Relaxed point defects in Al13O20 (C2/m)

Each is one defect in a periodic cell, named by the atoms that it adds and removes. Nearby atoms may have rearranged, and its site needn't be the most stable one. Unless it was free, the lattice is the bulk crystal's, which may come from another functional.

One interstitial He atom (Al78HeO120), relaxed in r2SCAN with the lattice free:
199
Lattice="5.9184 4.3548 0.2645 -5.9219 4.3501 -0.0235 -0.2287 1.0335 37.2519" pbc="T T T"
O -1.759 2.891 0.616
O -1.76 5.793 0.696
O 4.16 4.344 0.8
Al -4.593 4.325 1.11
Al 1.328 2.877 1.214
Al 1.326 5.779 1.294
O 0.379 1.418 1.439
O 0.378 4.32 1.52
O 0.377 7.222 1.6
Al -1.473 1.409 1.719
Al -1.474 4.31 1.799
Al -1.475 7.212 1.88
O -3.326 4.293 2.384
O 2.595 2.844 2.488
O 2.594 5.746 2.568
O -1.35 2.822 3.124
O -1.351 5.724 3.205
O 4.569 4.275 3.308
Al -3.202 2.804 3.709
Al -3.203 5.706 3.789
Al 2.717 4.257 3.893
O 0.867 1.346 4.092
O 0.865 4.248 4.173
O 0.864 7.149 4.253
Al -0.083 2.789 4.398
Al -0.084 5.691 4.478
Al -0.085 8.592 4.558
O -2.917 4.223 4.893
O 3.004 2.775 4.997
O 3.003 5.676 5.077
O -0.53 2.742 6.093
O -0.531 5.644 6.173
O 5.389 4.195 6.277
Al -3.364 4.176 6.588
Al 2.557 2.728 6.692
Al 2.556 5.629 6.772
O -4.313 5.619 6.894
O 1.607 4.171 6.998
O 1.606 7.072 7.078
Al -0.244 1.26 7.196
Al -0.245 4.161 7.277
Al -0.246 7.063 7.357
O -2.097 4.143 7.862
O -2.098 7.045 7.942
O 3.823 5.597 8.046
O -0.121 2.673 8.602
O -0.122 5.574 8.682
O -0.123 8.476 8.762
Al -1.973 2.655 9.187
Al -1.974 5.556 9.267
Al 3.947 4.108 9.371
O -3.825 5.547 9.547
O 2.095 4.099 9.651
O 2.094 7 9.732
Al -4.774 4.089 9.771
Al 1.146 2.64 9.875
Al 1.145 5.542 9.955
O -1.689 4.074 10.371
O -1.69 6.976 10.451
O 4.231 5.527 10.555
O 0.698 2.593 11.568
O 0.696 5.495 11.647
O 0.695 8.397 11.728
Al -2.128 4.026 12.068
Al -2.129 6.929 12.148
O -3.073 2.567 12.307
Al 3.792 5.48 12.253
O -3.074 5.469 12.387
O 2.846 4.021 12.491
Al -4.933 5.461 12.653
Al 0.985 4.012 12.756
Al 0.985 6.914 12.836
O -0.872 1.093 13.272
O -0.873 3.994 13.35
O -0.875 6.897 13.432
O -4.788 3.972 13.954
O 1.132 2.524 14.058
O 1.129 5.426 14.136
Al -0.738 2.501 14.689
Al -0.74 5.406 14.769
Al -0.74 8.307 14.851
O -2.582 2.5 15.032
O -2.584 5.405 15.113
Al -3.525 3.948 15.239
O 3.336 3.957 15.219
Al 2.393 2.501 15.343
Al 2.389 5.402 15.422
O -0.445 1.017 15.759
O -0.454 3.919 15.834
O -0.454 6.825 15.917
O -4.352 3.917 16.795
O 1.563 2.471 16.898
O 1.55 5.373 16.97
Al 0.52 0.992 17.237
Al 0.504 3.894 17.312
Al 0.508 6.797 17.396
O -0.617 2.367 18.225
O -0.633 5.284 18.302
O -0.596 8.17 18.399
He 2.852 4.144 18.784
O 0.404 1.579 19.081
O 0.38 4.481 19.149
O 0.418 7.367 19.246
Al -0.732 2.955 20.068
Al -0.724 5.855 20.151
Al -0.72 8.758 20.235
O -1.782 4.38 20.488
O -1.765 7.279 20.578
O 4.144 5.83 20.673
O 0.233 2.929 21.547
O 0.238 5.827 21.631
O 0.239 8.733 21.713
Al -2.609 4.349 22.043
Al -2.605 7.249 22.126
Al 3.313 5.8 22.227
O -3.552 5.797 22.25
O 2.37 4.344 22.352
O 2.368 7.247 22.434
Al 0.526 1.446 22.617
Al 0.524 4.344 22.696
Al 0.524 7.245 22.778
O -1.346 4.325 23.329
O -1.345 7.226 23.411
O 4.574 5.777 23.513
O 0.66 2.854 24.034
O 0.659 5.754 24.116
O 0.658 8.657 24.197
Al -1.2 2.836 24.629
Al -1.2 5.737 24.711
Al 4.721 4.289 24.815
O -3.06 2.828 24.896
O -3.061 5.729 24.976
O 2.86 4.281 25.079
Al -4.006 4.27 25.215
Al 1.914 2.822 25.318
Al 1.914 5.723 25.399
O -0.91 1.354 25.738
O -0.911 4.255 25.819
O -0.911 7.157 25.9
O -4.445 4.223 26.912
O 1.476 2.774 27.015
O 1.475 5.676 27.096
Al -1.36 4.208 27.512
Al -1.361 7.11 27.592
O -2.309 2.75 27.735
Al 4.56 5.662 27.696
O -2.31 5.651 27.816
O 3.611 4.203 27.919
Al -4.161 5.642 28.096
Al 1.76 4.194 28.199
Al 1.759 7.095 28.28
O -0.091 1.274 28.705
O -0.092 4.176 28.785
O -0.093 7.077 28.865
O -4.037 4.154 29.421
O 1.884 2.705 29.525
O 1.882 5.607 29.605
Al 0.032 2.687 30.11
Al 0.031 5.589 30.19
Al 0.029 8.49 30.27
O -1.82 2.678 30.389
O -1.822 5.579 30.469
O 4.099 4.131 30.573
Al -2.77 4.121 30.695
Al -2.771 7.022 30.775
Al 3.15 5.574 30.879
O -5.604 5.555 31.19
O 0.317 4.106 31.293
O 0.316 7.008 31.374
O -3.217 4.074 32.39
O -3.218 6.975 32.47
O 2.703 5.527 32.574
Al -0.129 1.158 32.908
Al -0.13 4.059 32.989
Al -0.131 6.961 33.069
O -1.079 2.601 33.214
O -1.08 5.502 33.294
O -1.081 8.404 33.374
Al -2.932 5.493 33.574
Al 2.989 4.045 33.677
Al 2.988 6.946 33.758
O -4.784 5.475 34.158
O 1.137 4.027 34.262
O 1.136 6.928 34.342
O -2.808 4.004 34.899
O -2.809 6.906 34.979
O 3.112 5.458 35.083
Al 1.261 2.538 35.587
Al 1.259 5.44 35.667
Al 1.258 8.341 35.748
O -0.591 2.529 35.867
O -0.592 5.43 35.947
O -0.594 8.332 36.027
Al -1.541 3.972 36.172
Al -1.542 6.873 36.253
Al 4.379 5.425 36.356
O -4.375 5.406 36.667
O 1.546 3.957 36.771
O 1.545 6.859 36.851
